Relaxed structures: Pm-3m Fe4N(100) on F-43m AlSb(100)

5 cells of Fe4N(100) on 4 of AlSb(100), with [02-1] along [01-1]; the film is strained by +2.9% and +2.9% in the plane and −3.2% along its normal. The learned potential PET-MAD placed the film on the substrate, for up to three pairs of terminations. DFT then relaxed up to 6 Å on each side of the interface, with the rest of the substrate held and the rest of the film rigid, and the same atoms of each slab alone.

The interface (32 Al, 80 Fe, 20 N and 32 Sb atoms), relaxed in r2SCAN+rVV10:
164
Lattice="0 8.7189 0 -8.7189 0 0 0 0 50.4" pbc="T T F"
Sb -6.259 0.012 7.238
Sb -2.444 0.012 7.232
Sb -6.804 4.372 7.232
Sb -1.899 4.371 7.238
Al -8.712 0.039 7.97
Al -4.352 4.399 7.97
Al -6.523 2.194 8.818
Al -2.176 2.189 8.819
Al -6.535 6.549 8.819
Al -2.163 6.553 8.818
Sb -8.709 2.143 10.41
Sb -4.35 2.217 10.416
Sb -4.349 6.503 10.41
Sb -8.709 6.577 10.416
Al -4.359 0 11.948
Al 0 0 11.948
Al -4.359 4.359 11.948
Al 0 4.359 11.948
Sb -6.539 0 13.489
Sb -2.18 0 13.489
Sb -6.539 4.359 13.489
Sb -2.18 4.359 13.489
Al -6.539 2.18 15.031
Al -2.18 2.18 15.031
Al -6.539 6.539 15.031
Al -2.18 6.539 15.031
Sb -4.359 2.18 16.572
Sb 0 2.18 16.572
Sb -4.359 6.539 16.572
Sb 0 6.539 16.572
Al -4.359 0 18.113
Al 0 0 18.113
Al -4.359 4.359 18.113
Al 0 4.359 18.113
Sb -6.539 0 19.654
Sb -2.18 0 19.654
Sb -6.539 4.359 19.654
Sb -2.18 4.359 19.654
Al -6.539 2.18 21.196
Al -2.18 2.18 21.196
Al -6.539 6.539 21.196
Al -2.18 6.539 21.196
Sb -4.359 2.18 22.737
Sb 0 2.18 22.737
Sb -4.359 6.539 22.737
Sb 0 6.539 22.737
Al -4.359 0 24.278
Al 0 0 24.278
Al -4.359 4.359 24.278
Al 0 4.359 24.278
Sb -6.512 0.508 25.789
Sb -2.151 4.809 25.814
Sb -6.573 4.152 25.874
Sb -2.201 8.435 25.902
Al -2.27 2.299 26.426
Al -6.533 6.736 26.432
Sb -0.571 2.002 28.548
Sb -3.844 2.712 28.609
Al -6.577 3.609 28.639
Sb -4.957 6.205 28.591
Sb -8.087 7.143 28.627
Al -2.03 7.962 28.731
Al -0.392 4.651 29.155
Al -4.644 0.185 29.313
Fe -0.102 0.246 30.411
Fe -5.711 2.058 30.423
Fe -2.151 3.554 30.442
Fe -7.01 5.393 30.404
Fe -3.497 7.051 30.445
Fe -2.592 1.064 30.588
Fe -4.563 4.496 30.578
Fe -8.027 2.797 30.686
Fe -1.101 6.401 30.695
Fe -6.442 7.907 30.672
Fe -4.571 0.161 32.106
N -5.44 1.888 32.247
N -0.191 0.179 32.275
Fe -3.692 2.753 32.335
N -1.941 3.673 32.271
Fe -0.21 4.557 32.266
N -7.176 5.392 32.255
Fe -2.823 5.401 32.325
Fe -5.421 6.262 32.346
N -3.684 7.156 32.267
Fe -7.174 1.026 32.354
Fe -1.064 1.932 32.41
Fe -6.306 3.648 32.375
Fe -8.037 7.146 32.374
Fe -1.94 8.043 32.356
Fe -0.209 0.165 34.105
Fe -2.853 1.036 34.12
Fe -5.429 1.852 34.091
Fe -8.056 2.796 34.13
Fe -1.961 3.681 34.104
Fe -4.578 4.514 34.132
Fe -7.199 5.378 34.098
Fe -1.093 6.266 34.125
Fe -3.728 7.173 34.098
Fe -6.301 7.998 34.114
Fe -4.595 0.157 35.924
N -0.236 0.157 35.924
Fe -7.211 1.028 35.924
N -5.467 1.9 35.924
Fe -1.107 1.9 35.924
Fe -3.723 2.772 35.924
Fe -6.339 3.644 35.924
N -1.979 3.644 35.924
Fe -0.236 4.516 35.924
N -7.211 5.388 35.924
Fe -2.851 5.388 35.924
Fe -5.467 6.26 35.924
Fe -8.083 7.132 35.924
N -3.723 7.132 35.924
Fe -1.979 8.004 35.924
Fe -0.236 0.157 37.759
Fe -2.851 1.028 37.759
Fe -5.467 1.9 37.759
Fe -8.083 2.772 37.759
Fe -1.979 3.644 37.759
Fe -4.595 4.516 37.759
Fe -7.211 5.388 37.759
Fe -1.107 6.26 37.759
Fe -3.723 7.132 37.759
Fe -6.339 8.004 37.759
Fe -4.595 0.157 39.593
N -0.236 0.157 39.593
Fe -7.211 1.028 39.593
N -5.467 1.9 39.593
Fe -1.107 1.9 39.593
Fe -3.723 2.772 39.593
Fe -6.339 3.644 39.593
N -1.979 3.644 39.593
Fe -0.236 4.516 39.593
N -7.211 5.388 39.593
Fe -2.851 5.388 39.593
Fe -5.467 6.26 39.593
Fe -8.083 7.132 39.593
N -3.723 7.132 39.593
Fe -1.979 8.004 39.593
Fe -0.236 0.157 41.427
Fe -2.851 1.028 41.427
Fe -5.467 1.9 41.427
Fe -8.083 2.772 41.427
Fe -1.979 3.644 41.427
Fe -4.595 4.516 41.427
Fe -7.211 5.388 41.427
Fe -1.107 6.26 41.427
Fe -3.723 7.132 41.427
Fe -6.339 8.004 41.427
Fe -4.595 0.157 43.262
N -0.236 0.157 43.262
Fe -7.211 1.028 43.262
N -5.467 1.9 43.262
Fe -1.107 1.9 43.262
Fe -3.723 2.772 43.262
Fe -6.339 3.644 43.262
N -1.979 3.644 43.262
Fe -0.236 4.516 43.262
N -7.211 5.388 43.262
Fe -2.851 5.388 43.262
Fe -5.467 6.26 43.262
Fe -8.083 7.132 43.262
N -3.723 7.132 43.262
Fe -1.979 8.004 43.262

The strained slab of Pm-3m Fe4N(100) alone (80 Fe and 20 N atoms), relaxed in r2SCAN+rVV10:
100
Lattice="0 8.7189 0 -8.7189 0 0 0 0 25.92" pbc="T T F"
Fe -0.557 0.351 6.461
Fe -5.786 2.101 6.459
Fe -2.302 3.838 6.461
Fe -7.532 5.584 6.46
Fe -4.044 7.33 6.46
Fe -3.202 1.152 6.882
Fe -8.439 2.896 6.881
Fe -4.947 4.641 6.882
Fe -1.46 6.382 6.881
Fe -6.694 8.126 6.881
N -0.591 0.276 8.367
N -5.822 2.019 8.365
N -2.334 3.763 8.367
N -7.566 5.507 8.366
N -4.078 7.251 8.366
Fe -4.947 0.281 8.464
Fe -7.564 1.154 8.467
Fe -1.459 2.025 8.465
Fe -4.077 2.898 8.469
Fe -6.69 3.769 8.464
Fe -0.589 4.641 8.467
Fe -3.203 5.513 8.464
Fe -5.821 6.386 8.468
Fe -8.434 7.256 8.464
Fe -2.333 8.129 8.468
Fe -0.593 0.274 10.215
Fe -5.825 2.018 10.214
Fe -2.337 3.762 10.215
Fe -7.569 5.505 10.215
Fe -4.081 7.249 10.215
Fe -3.211 1.142 10.254
Fe -8.442 2.886 10.254
Fe -4.955 4.63 10.254
Fe -1.467 6.373 10.254
Fe -6.698 8.117 10.254
Fe -4.956 0.271 12.043
N -0.596 0.271 12.043
Fe -7.571 1.143 12.043
N -5.828 2.015 12.043
Fe -1.468 2.015 12.043
Fe -4.084 2.887 12.043
Fe -6.699 3.759 12.043
N -2.34 3.759 12.043
Fe -0.596 4.63 12.043
N -7.571 5.502 12.043
Fe -3.212 5.502 12.043
Fe -5.828 6.374 12.043
Fe -8.443 7.246 12.043
N -4.084 7.246 12.043
Fe -2.34 8.118 12.043
Fe -0.596 0.271 13.877
Fe -3.212 1.143 13.877
Fe -5.828 2.015 13.877
Fe -8.443 2.887 13.877
Fe -2.34 3.759 13.877
Fe -4.956 4.63 13.877
Fe -7.571 5.502 13.877
Fe -1.468 6.374 13.877
Fe -4.084 7.246 13.877
Fe -6.699 8.118 13.877
Fe -4.956 0.271 15.711
N -0.596 0.271 15.711
Fe -7.571 1.143 15.711
N -5.828 2.015 15.711
Fe -1.468 2.015 15.711
Fe -4.084 2.887 15.711
Fe -6.699 3.759 15.711
N -2.34 3.759 15.711
Fe -0.596 4.63 15.711
N -7.571 5.502 15.711
Fe -3.212 5.502 15.711
Fe -5.828 6.374 15.711
Fe -8.443 7.246 15.711
N -4.084 7.246 15.711
Fe -2.34 8.118 15.711
Fe -0.596 0.271 17.546
Fe -3.212 1.143 17.546
Fe -5.828 2.015 17.546
Fe -8.443 2.887 17.546
Fe -2.34 3.759 17.546
Fe -4.956 4.63 17.546
Fe -7.571 5.502 17.546
Fe -1.468 6.374 17.546
Fe -4.084 7.246 17.546
Fe -6.699 8.118 17.546
Fe -4.956 0.271 19.38
N -0.596 0.271 19.38
Fe -7.571 1.143 19.38
N -5.828 2.015 19.38
Fe -1.468 2.015 19.38
Fe -4.084 2.887 19.38
Fe -6.699 3.759 19.38
N -2.34 3.759 19.38
Fe -0.596 4.63 19.38
N -7.571 5.502 19.38
Fe -3.212 5.502 19.38
Fe -5.828 6.374 19.38
Fe -8.443 7.246 19.38
N -4.084 7.246 19.38
Fe -2.34 8.118 19.38

The interface (32 Al, 80 Fe, 20 N and 32 Sb atoms), relaxed in r2SCAN+rVV10:
164
Lattice="0 8.7189 0 -8.7189 0 0 0 0 51.2" pbc="T T F"
Sb -2.275 0.003 6.686
Sb -6.635 4.363 6.686
Al -2.163 1.557 8.694
Al -6.527 2.814 8.7
Al -6.522 5.917 8.694
Al -2.167 7.173 8.7
Sb -8.706 2.181 10.096
Sb -4.342 2.196 10.089
Sb -4.346 6.54 10.096
Sb -8.702 6.556 10.089
Al -4.381 0.01 11.641
Al -0.022 4.369 11.641
Al -8.699 0.006 11.652
Al -4.339 4.366 11.652
Sb -6.539 0 13.18
Sb -2.18 0 13.18
Sb -6.539 4.359 13.18
Sb -2.18 4.359 13.18
Al -6.539 2.18 14.722
Al -2.18 2.18 14.722
Al -6.539 6.539 14.722
Al -2.18 6.539 14.722
Sb -4.359 2.18 16.263
Sb 0 2.18 16.263
Sb -4.359 6.539 16.263
Sb 0 6.539 16.263
Al -4.359 0 17.804
Al 0 0 17.804
Al -4.359 4.359 17.804
Al 0 4.359 17.804
Sb -6.539 0 19.346
Sb -2.18 0 19.346
Sb -6.539 4.359 19.346
Sb -2.18 4.359 19.346
Al -6.539 2.18 20.887
Al -2.18 2.18 20.887
Al -6.539 6.539 20.887
Al -2.18 6.539 20.887
Sb -4.359 2.18 22.428
Sb 0 2.18 22.428
Sb -4.359 6.539 22.428
Sb 0 6.539 22.428
Al -4.359 0 23.969
Al 0 0 23.969
Al -4.359 4.359 23.969
Al 0 4.359 23.969
Sb -6.539 0 25.511
Sb -2.18 0 25.511
Sb -6.539 4.359 25.511
Sb -2.18 4.359 25.511
Al -6.328 2.166 27.074
Al -2.381 2.205 27.067
Al -1.977 6.514 27.066
Al -6.751 6.554 27.075
Sb 0 2.356 28.11
Sb -4.358 6.355 28.105
Sb -4.338 2.117 29.029
Sb -0.021 6.604 29.03
Sb -6.534 8.716 29.866
Al -0.613 0.702 30.098
Al -3.743 8 30.101
Al -8.113 3.458 30.433
Sb -2.176 4.358 30.373
Al -4.96 5.245 30.424
Fe -4.189 3.14 31.671
Fe -0.165 5.571 31.671
Fe -7.28 1.556 31.811
Fe -5.786 7.147 31.809
Fe -2.175 8.71 31.797
Fe -4.766 0.775 31.97
Fe -1.278 2.433 32.047
Fe -3.085 6.277 32.047
Fe -8.31 7.934 31.971
Fe -6.537 4.359 32.093
N -3.91 3.475 33.545
Fe -2.18 4.356 33.527
N -0.45 5.237 33.544
N -7.405 1.751 33.638
Fe -8.281 3.498 33.633
Fe -4.797 5.215 33.64
N -5.674 6.961 33.639
N -2.179 8.716 33.645
Fe -3.051 1.74 33.697
Fe -5.653 2.6 33.699
Fe -7.426 6.114 33.7
Fe -1.307 6.973 33.699
Fe -0.428 0.867 33.764
Fe -3.931 7.847 33.769
Fe -6.538 8.716 33.818
Fe -3.91 3.493 35.426
Fe -0.452 5.22 35.426
Fe -4.79 0.877 35.515
Fe -7.405 1.776 35.464
Fe -1.317 2.64 35.457
Fe -6.542 4.357 35.46
Fe -3.046 6.075 35.458
Fe -5.68 6.94 35.465
Fe -8.292 7.838 35.514
Fe -2.18 8.718 35.468
Fe -0.44 0.87 37.277
N -7.415 1.742 37.277
Fe -3.055 1.742 37.277
Fe -5.671 2.614 37.277
Fe -8.287 3.486 37.277
N -3.927 3.486 37.277
Fe -2.184 4.358 37.277
Fe -4.799 5.23 37.277
N -0.44 5.23 37.277
Fe -7.415 6.102 37.277
N -5.671 6.974 37.277
Fe -1.312 6.974 37.277
Fe -3.927 7.845 37.277
Fe -6.543 8.717 37.277
N -2.184 8.717 37.277
Fe -4.799 0.87 39.111
Fe -7.415 1.742 39.111
Fe -1.312 2.614 39.111
Fe -3.927 3.486 39.111
Fe -6.543 4.358 39.111
Fe -0.44 5.23 39.111
Fe -3.055 6.102 39.111
Fe -5.671 6.974 39.111
Fe -8.287 7.845 39.111
Fe -2.184 8.717 39.111
Fe -0.44 0.87 40.945
N -7.415 1.742 40.945
Fe -3.055 1.742 40.945
Fe -5.671 2.614 40.945
Fe -8.287 3.486 40.945
N -3.927 3.486 40.945
Fe -2.184 4.358 40.945
Fe -4.799 5.23 40.945
N -0.44 5.23 40.945
Fe -7.415 6.102 40.945
N -5.671 6.974 40.945
Fe -1.312 6.974 40.945
Fe -3.927 7.845 40.945
Fe -6.543 8.717 40.945
N -2.184 8.717 40.945
Fe -4.799 0.87 42.779
Fe -7.415 1.742 42.779
Fe -1.312 2.614 42.779
Fe -3.927 3.486 42.779
Fe -6.543 4.358 42.779
Fe -0.44 5.23 42.779
Fe -3.055 6.102 42.779
Fe -5.671 6.974 42.779
Fe -8.287 7.845 42.779
Fe -2.184 8.717 42.779
Fe -0.44 0.87 44.614
N -7.415 1.742 44.614
Fe -3.055 1.742 44.614
Fe -5.671 2.614 44.614
Fe -8.287 3.486 44.614
N -3.927 3.486 44.614
Fe -2.184 4.358 44.614
Fe -4.799 5.23 44.614
N -0.44 5.23 44.614
Fe -7.415 6.102 44.614
N -5.671 6.974 44.614
Fe -1.312 6.974 44.614
Fe -3.927 7.845 44.614
Fe -6.543 8.717 44.614
N -2.184 8.717 44.614
